Relaxed structures: Cs2Zn2STe2

Films of Cs2Zn2STe2 were cut with (010) or (110) faces. Each has the bulk's composition, and bare surfaces. Indices refer to the conventional cell of the ordered crystal (C2/m). The in-plane lattice was held at the bulk's, and all atoms relaxed.

Cs2Zn2STe2 (C2/m), relaxed in r2SCAN+D4:
{"group": "C2/m", "cell": {"a": 13.992, "b": 4.427, "c": 8.924, "beta": 121.47}, "sites": [["Cs", "4i", 0.0595, 0.5, 0.3256], ["S", "2a", 0, 0, 0], ["Te", "4i", 0.1998, 0, 0.7693], ["Zn", "4i", 0.18, 0, 0.0613]]}

The (010) surface of Cs2Zn2STe2 (C2/m), 11.0 Å film, relaxed in HSE06:
35
Lattice="12.1868 -0.0489 0 -1.2013 8.9289 0 0 0 21.7924" pbc="T T F"
S 5.493 4.44 6.14
Cs 11.435 2.056 6.255
Cs -0.45 6.824 6.255
Te 3.324 0.785 6.389
Te 7.662 8.095 6.389
Zn 3.774 3.27 6.946
Zn 7.212 5.61 6.946
Cs 6.715 1.971 8.482
Cs 4.27 6.909 8.482
S 0 0 8.671
Zn 2.08 1.036 8.683
Te 1.875 3.95 8.677
Te 9.111 4.93 8.677
Zn 8.906 7.844 8.683
Te 3.568 0.704 10.896
Cs 11.169 2.286 10.896
Zn 3.434 3.447 10.896
S 5.493 4.44 10.896
Zn 7.552 5.433 10.896
Cs -0.183 6.594 10.896
Te 7.418 8.176 10.896
S 0 0 13.122
Zn 2.08 1.036 13.11
Te 1.875 3.95 13.116
Te 9.111 4.93 13.116
Zn 8.906 7.844 13.11
Cs 6.715 1.971 13.311
Cs 4.27 6.909 13.311
Zn 3.774 3.27 14.846
Zn 7.212 5.61 14.846
Te 3.324 0.785 15.403
Te 7.662 8.095 15.403
Cs 11.435 2.056 15.538
Cs -0.45 6.824 15.538
S 5.493 4.44 15.653

The (010) surface of Cs2Zn2STe2 (C2/m), 11.0 Å film, relaxed in PBEsol:
35
Lattice="11.9256 0 0 -1.1403 8.7634 0 0 0 21.7924" pbc="T T F"
S 5.393 4.382 6.186
Cs 11.204 2.077 6.337
Cs -0.419 6.686 6.337
Te 3.268 0.763 6.435
Te 7.517 8 6.435
Zn 3.701 3.223 7.011
Zn 7.084 5.541 7.011
Cs 6.573 1.971 8.536
Cs 4.213 6.792 8.536
S 0 0 8.717
Zn 2.054 1.033 8.717
Te 1.814 3.892 8.714
Te 8.971 4.872 8.714
Zn 8.732 7.73 8.717
Te 3.537 0.685 10.896
Cs 10.938 2.291 10.896
Zn 3.358 3.389 10.896
S 5.393 4.382 10.896
Zn 7.427 5.374 10.896
Cs -0.153 6.472 10.896
Te 7.248 8.079 10.896
S 0 0 13.076
Zn 2.054 1.033 13.075
Te 1.814 3.892 13.078
Te 8.971 4.872 13.078
Zn 8.732 7.73 13.075
Cs 6.573 1.971 13.256
Cs 4.213 6.792 13.256
Zn 3.701 3.223 14.782
Zn 7.084 5.541 14.782
Te 3.268 0.763 15.357
Te 7.517 8 15.357
Cs 11.204 2.077 15.455
Cs -0.419 6.686 15.455
S 5.393 4.382 15.607

The (010) surface of Cs2Zn2STe2 (C2/m), 11.0 Å film, relaxed in r2SCAN:
35
Lattice="12.11 -0.0458 0 -1.1916 8.9011 0 0 0 21.7924" pbc="T T F"
S 5.459 4.428 6.17
Cs 11.342 2.082 6.263
Cs -0.424 6.773 6.263
Te 3.314 0.793 6.401
Te 7.604 8.062 6.401
Zn 3.756 3.264 6.983
Zn 7.163 5.591 6.983
Cs 6.665 1.947 8.512
Cs 4.253 6.908 8.512
S 0 0 8.676
Zn 2.065 1.027 8.683
Te 1.856 3.948 8.685
Te 9.063 4.907 8.685
Zn 8.854 7.828 8.683
Te 3.541 0.711 10.896
Cs 11.1 2.298 10.896
Zn 3.407 3.446 10.896
S 5.459 4.428 10.896
Zn 7.512 5.409 10.896
Cs -0.181 6.557 10.896
Te 7.377 8.144 10.896
S 0 0 13.117
Zn 2.065 1.027 13.11
Te 1.856 3.948 13.107
Te 9.063 4.907 13.107
Zn 8.854 7.828 13.11
Cs 6.665 1.947 13.28
Cs 4.253 6.908 13.28
Zn 3.756 3.264 14.81
Zn 7.163 5.591 14.81
Te 3.314 0.793 15.392
Te 7.604 8.062 15.392
Cs 11.342 2.082 15.53
Cs -0.424 6.773 15.53
S 5.459 4.428 15.622

The (010) surface of Cs2Zn2STe2 (C2/m), 11.0 Å film, relaxed in r2SCAN+D4:
35
Lattice="12.0431 -0.0332 0 -1.1759 8.8461 0 0 0 21.7924" pbc="T T F"
S 5.434 4.406 6.18
Cs 11.273 2.092 6.271
Cs -0.406 6.721 6.271
Te 3.307 0.776 6.41
Te 7.56 8.037 6.41
Zn 3.734 3.245 6.995
Zn 7.133 5.568 6.995
Cs 6.635 1.936 8.524
Cs 4.232 6.877 8.524
S 0 0 8.686
Zn 2.061 1.02 8.691
Te 1.836 3.933 8.692
Te 9.031 4.88 8.692
Zn 8.806 7.793 8.691
Te 3.539 0.699 10.896
Cs 11.033 2.301 10.896
Zn 3.385 3.428 10.896
S 5.434 4.406 10.896
Zn 7.482 5.385 10.896
Cs -0.166 6.512 10.896
Te 7.328 8.114 10.896
S 0 0 13.107
Zn 2.061 1.02 13.101
Te 1.836 3.933 13.101
Te 9.031 4.88 13.101
Zn 8.806 7.793 13.101
Cs 6.635 1.936 13.268
Cs 4.232 6.877 13.268
Zn 3.734 3.245 14.797
Zn 7.133 5.568 14.797
Te 3.307 0.776 15.382
Te 7.56 8.037 15.382
Cs 11.273 2.092 15.521
Cs -0.406 6.721 15.521
S 5.434 4.406 15.613

The (110) surface of Cs2Zn2STe2 (C2/m), 8.2 Å film, relaxed in r2SCAN+D4:
14
Lattice="7.3376 -0.0066 0 -2.8891 7.7427 0 0 0 20.7627" pbc="T T F"
Cs 3.14 5.568 6.51
Te -0.478 6.63 7.49
S 6.149 0.902 7.848
Zn 3.951 0.832 8.161
Zn 0.771 0.414 8.946
Te 2.469 2.7 9.23
Cs -1.254 3.696 9.831
Cs 1.696 6.372 10.932
Te -2.028 7.368 11.532
Zn 2.56 1.912 11.817
Zn 6.717 1.487 12.602
S 4.519 1.417 12.914
Te 0.92 3.438 13.273
Cs 4.639 4.494 14.252
